Relaxed surfaces of ZrNb3C4 (Pm-3m)

Miller indices refer to the conventional cell with roughly a = 4.5 Å. A slab's termination, or an adsorbate's site, needn't be the most stable one. Unless it was free, the lattice is the bulk crystal's, which may come from another functional.

A (100) slab (8 C, 6 Nb and 2 Zr atoms), relaxed in r2SCAN with the first 8 atoms held:
16
Lattice="4.5342 0 0 0 4.5342 0 0 0 21.8013" pbc="T T F"
Zr 0 0 6.277
C 2.267 0 6.261
C 0 2.267 6.261
Nb 2.267 2.267 6.435
C 0 0 8.517
Nb 2.267 0 8.517
Nb 0 2.267 8.517
C 2.267 2.267 8.517
Zr 0 0 10.742
Nb 2.267 2.267 10.713
C 2.267 0 10.843
C 0 2.267 10.843
Nb 2.267 0 12.9
Nb 0 2.267 12.9
C 2.267 2.267 13.04
C 0 0 13.096

A (100) slab (8 C, 6 Nb and 2 Zr atoms), relaxed in r2SCAN with the first 8 atoms held:
16
Lattice="4.5342 0 0 0 4.5342 0 0 0 21.8013" pbc="T T F"
C 0 0 6.191
C 2.267 2.267 6.266
Nb 2.267 0 6.409
Nb 0 2.267 6.409
Zr 0 0 8.517
C 2.267 0 8.517
C 0 2.267 8.517
Nb 2.267 2.267 8.517
Nb 2.267 0 10.721
Nb 0 2.267 10.721
C 0 0 10.814
C 2.267 2.267 10.816
Nb 2.267 2.267 12.864
Zr 0 0 13.018
C 2.267 0 13.032
C 0 2.267 13.032

A (100) slab with O added as an adsorbate (16 C, 12 Nb, 1 O and 4 Zr atoms), relaxed in r2SCAN with the first 16 atoms held:
33
Lattice="4.5342 4.5342 0 -4.5342 4.5342 0 0 0 21.8013" pbc="T T F"
C 0 0 6.191
C 0 4.534 6.191
C -2.267 2.267 6.266
C 2.267 2.267 6.266
Nb 0 2.267 6.409
Nb -2.267 4.534 6.409
Nb 2.267 4.534 6.409
Nb 0 6.801 6.409
Zr 0 0 8.517
Nb -2.267 2.267 8.517
C 0 2.267 8.517
Nb 2.267 2.267 8.517
C -2.267 4.534 8.517
Zr 0 4.534 8.517
C 2.267 4.534 8.517
C 0 6.801 8.517
C 0 0 10.823
C -2.267 2.267 10.805
Nb 0.069 2.267 10.759
C 2.267 2.267 10.806
C 0 4.535 10.823
Nb 2.267 4.466 10.759
Nb -2.267 4.603 10.759
Nb -0.068 6.802 10.759
Nb -2.267 2.267 12.837
Zr 0 0 13.045
C -0.034 2.267 13.007
C -2.267 4.5 13.007
Zr 0.001 4.535 13.045
C 2.267 4.569 13.008
C 0.035 6.802 13.008
Nb 2.268 2.268 13.437
O 2.269 2.269 15.157

A (100) slab with O added as an adsorbate (16 C, 12 Nb, 1 O and 4 Zr atoms), relaxed in r2SCAN with the first 16 atoms held:
33
Lattice="4.5342 4.5342 0 -4.5342 4.5342 0 0 0 21.8013" pbc="T T F"
Zr 0 0 6.277
C 0 2.267 6.261
C -2.267 4.534 6.261
Zr 0 4.534 6.277
C 2.267 4.534 6.261
C 0 6.801 6.261
Nb -2.267 2.267 6.435
Nb 2.267 2.267 6.435
C 0 0 8.517
C -2.267 2.267 8.517
Nb 0 2.267 8.517
C 2.267 2.267 8.517
Nb -2.267 4.534 8.517
C 0 4.534 8.517
Nb 2.267 4.534 8.517
Nb 0 6.801 8.517
Nb -2.207 2.267 10.728
Nb 2.207 2.267 10.728
Zr 0 0.026 10.764
C 0 2.267 10.769
Zr 0 4.508 10.764
C 0 6.801 10.84
C -2.267 4.534 10.854
C 2.267 4.534 10.854
Nb -2.267 4.534 12.93
Nb 2.267 4.534 12.93
Nb 0 6.801 12.904
C -2.252 6.801 13.048
C 2.252 6.801 13.048
C 0 4.58 13.106
C 0 9.023 13.106
Nb 0 2.267 13.492
O 0 2.267 15.199

A (100) slab (16 C, 12 Nb and 4 Zr atoms), relaxed in r2SCAN with the first 16 atoms held:
32
Lattice="4.5342 4.5342 0 -4.5342 4.5342 0 0 0 21.8013" pbc="T T F"
Zr 0 0 6.277
C 0 2.267 6.261
C -2.267 4.534 6.261
Zr 0 4.534 6.277
C 2.267 4.534 6.261
C 0 6.801 6.261
Nb -2.267 2.267 6.435
Nb 2.267 2.267 6.435
C 0 0 8.517
C -2.267 2.267 8.517
Nb 0 2.267 8.517
C 2.267 2.267 8.517
Nb -2.267 4.534 8.517
C 0 4.534 8.517
Nb 2.267 4.534 8.517
Nb 0 6.801 8.517
Zr 0 0 10.743
Nb -2.267 2.267 10.712
Nb 2.267 2.267 10.712
Zr 0 4.534 10.743
C 0 2.267 10.846
C -2.267 4.534 10.846
C 2.267 4.534 10.846
C 0 6.801 10.846
Nb 0 2.267 12.903
Nb -2.267 4.534 12.904
Nb 2.267 4.534 12.904
Nb 0 6.801 12.904
C -2.267 2.267 13.046
C 2.267 2.267 13.046
C 0 0 13.096
C 0 4.534 13.096

A (100) slab with O added as an adsorbate (16 C, 12 Nb, 1 O and 4 Zr atoms), relaxed in HSE06+D4 with the first 16 atoms held:
33
Lattice="4.5342 4.5342 0 -4.5342 4.5342 0 0 0 21.8013" pbc="T T F"
Zr 0 0 6.277
C 0 2.267 6.261
C -2.267 4.534 6.261
Zr 0 4.534 6.277
C 2.267 4.534 6.261
C 0 6.801 6.261
Nb -2.267 2.267 6.435
Nb 2.267 2.267 6.435
C 0 0 8.517
C -2.267 2.267 8.517
Nb 0 2.267 8.517
C 2.267 2.267 8.517
Nb -2.267 4.534 8.517
C 0 4.534 8.517
Nb 2.267 4.534 8.517
Nb 0 6.801 8.517
Zr 0 0.024 10.736
Nb -2.193 2.267 10.706
C 0 2.267 10.749
Nb 2.193 2.267 10.706
Zr 0 4.51 10.736
C -2.267 4.534 10.806
C 2.267 4.534 10.806
C 0 6.801 10.793
Nb 0 6.801 12.838
Nb -2.267 4.534 12.866
Nb 2.267 4.534 12.866
C 0 4.585 13.049
C -2.246 6.801 12.985
C 2.246 6.801 12.985
C 0 9.018 13.049
Nb 0 2.267 13.411
O 0 2.267 15.104
